Relaxed crystal structures

TeOF2 (Pnma), relaxed in r2SCAN+rVV10:
{"group": "Pnma", "cell": {"a": 5.68, "b": 6.818, "c": 5.684}, "sites": [["Te", "4c", 0.3357, 0.25, 0.4514], ["O", "4c", 1.0246, 0.25, 0.3233], ["F", "8d", 0.3114, 0.9595, 0.3791]]}

TeOF2 (P41), relaxed in r2SCAN+rVV10:
{"group": "P4_1", "cell": {"a": 5.271, "c": 8.444}, "sites": [["Te", "4a", 0.373, 0.9802, 0.006], ["O", "4a", 0.2149, 0.0761, 0.201], ["F", "4a", 0.462, 0.691, 0.1352], ["F", "4a", 0.1594, 0.2843, 0.9266]]}

TeF4 (P212121), relaxed in r2SCAN+rVV10:
{"group": "P2_12_12_1", "cell": {"a": 5.024, "b": 6.597, "c": 9.444}, "sites": [["Te", "4a", 0.2523, 0.0313, 0.2883], ["F", "4a", 0.9126, 0.2124, 0.2775], ["F", "4a", 0.5425, 0.8704, 0.3606], ["F", "4a", 0.3838, 0.2387, 0.4044], ["F", "4a", 0.072, 0.937, 0.4459]]}

TeOF2 (P21/c), relaxed in r2SCAN+rVV10:
{"group": "P2_1/n", "cell": {"a": 4.891, "b": 6.836, "c": 7.014, "beta": 92.29}, "sites": [["Te", "4e", 1.0253, 0.9463, 0.2147], ["O", "4e", 0.867, 0.8532, 0.953], ["F", "4e", 0.6636, 0.0409, 0.2494], ["F", "4e", 0.877, 0.8459, 0.5909]]}

TeOF2 (P41), relaxed in r2SCAN+rVV10:
{"group": "P4_1", "cell": {"a": 4.703, "c": 11.32}, "sites": [["Te", "4a", 0.2177, 0.8899, 0], ["O", "4a", -0.0512, 0.031, 0.1143], ["F", "4a", 0.3858, 0.2699, 1.0175], ["F", "4a", 0.9077, 0.6059, -0.0206]]}
